Relaxed point defects in LaBrS (P21/c)

Each is one defect in a periodic cell, named by the atoms that it adds and removes. Nearby atoms may have rearranged, and its site needn't be the most stable one. Unless it was free, the lattice is the bulk crystal's, which may come from another functional.

One interstitial H atom (Br16HLa16S16, charge +1), relaxed in r2SCAN:
49
Lattice="6.0797 -7.2095 6.9022 6.0797 7.2095 6.9022 -8.336 -7.2095 7.0322" pbc="T T T"
Br -0.831 -0.839 1.449
S 2.741 -1.702 3.399
La 1.505 -3.72 4.864
Br -1.372 -2.745 4.984
La 4.064 -0.195 5.477
S 2.166 -1.848 6.92
S 2.941 -5.372 7.04
S 2.833 1.875 7.014
S -4.401 -5.323 7.071
H 4.223 -5.39 7.499
Br 5.24 -0.757 8.435
La 0.92 0.287 8.444
Br -1.969 -7.987 8.52
La 0.906 -7.016 8.545
La -6.288 -6.947 8.477
Br -1.968 -0.803 8.514
Br 6.296 -4.426 8.932
Br 6.409 2.82 8.901
Br -0.769 -4.407 8.988
La -3.695 -3.373 9.01
La 3.5 3.849 8.959
La 3.458 -3.189 9.094
S 8.774 -1.781 10.272
S 1.624 -8.945 10.417
S 1.567 -1.656 10.442
S -4.974 -5.441 10.547
S 2.295 -5.418 10.499
S 2.267 1.786 10.507
La 0.352 -11.02 11.927
La 0.381 -3.813 11.948
La 7.569 -3.834 11.873
Br 4.693 -2.683 11.929
Br -2.545 -9.959 11.976
Br -2.535 -2.815 11.953
La 10.153 -0.358 12.256
Br 5.824 -6.348 12.422
La 2.948 -7.417 12.474
Br -1.363 -6.366 12.457
La 2.96 -0.16 12.478
Br 5.958 0.931 12.515
S 8.241 -1.828 13.81
S 1.051 -9.047 13.871
S 1.074 -1.818 13.878
S 1.712 -5.325 13.987
La -0.186 -6.951 15.387
Br 5.279 -4.379 15.877
La 2.385 -3.356 15.931
S 1.12 -5.451 17.478
Br 4.656 -6.352 19.371

One interstitial H atom (Br16HLa16S16, charge -1), loosely relaxed in r2SCAN:
49
Lattice="6.0797 -7.2095 6.9022 6.0797 7.2095 6.9022 -8.336 -7.2095 7.0322" pbc="T T T"
Br -0.799 -0.873 1.453
S 2.711 -1.732 3.396
La 1.57 -3.85 5.003
Br -1.365 -2.719 4.954
La 4.022 -0.203 5.462
S 3.226 -5.38 6.835
S 2.109 -1.766 6.837
S -4.41 -5.335 7.05
S 2.799 1.901 6.998
H 1.322 -4.367 8.208
Br -1.881 -8.13 8.319
La 1.072 -6.649 8.339
Br 5.2 -0.84 8.373
La 0.914 0.271 8.432
La -6.307 -6.941 8.486
Br -1.969 -0.9 8.47
Br 6.324 -4.47 8.947
La 3.326 -3.405 8.875
La 3.45 3.909 8.928
La -3.824 -3.358 9.017
Br 6.343 2.772 8.965
Br -1.191 -4.723 9.31
S 1.573 -8.889 10.337
S 8.712 -1.744 10.275
S 1.484 -1.724 10.375
S 2.272 1.781 10.478
S -5.017 -5.442 10.564
S 2.323 -5.443 10.585
Br 4.654 -2.691 11.822
La 0.37 -11.003 11.866
Br -2.523 -9.932 11.901
La 0.35 -3.852 11.922
La 7.516 -3.795 11.864
Br -2.567 -2.799 11.986
La 10.187 -0.294 12.273
La 2.901 -7.472 12.446
Br 5.759 -6.307 12.449
La 2.883 -0.235 12.423
Br 5.813 0.949 12.425
Br -1.431 -6.36 12.555
S 0.967 -9.047 13.845
S 8.235 -1.789 13.76
S 0.988 -1.84 13.853
S 1.679 -5.35 13.976
La -0.254 -6.942 15.391
Br 5.226 -4.457 15.882
La 2.341 -3.335 15.892
S 1.135 -5.459 17.396
Br 4.725 -6.358 19.316
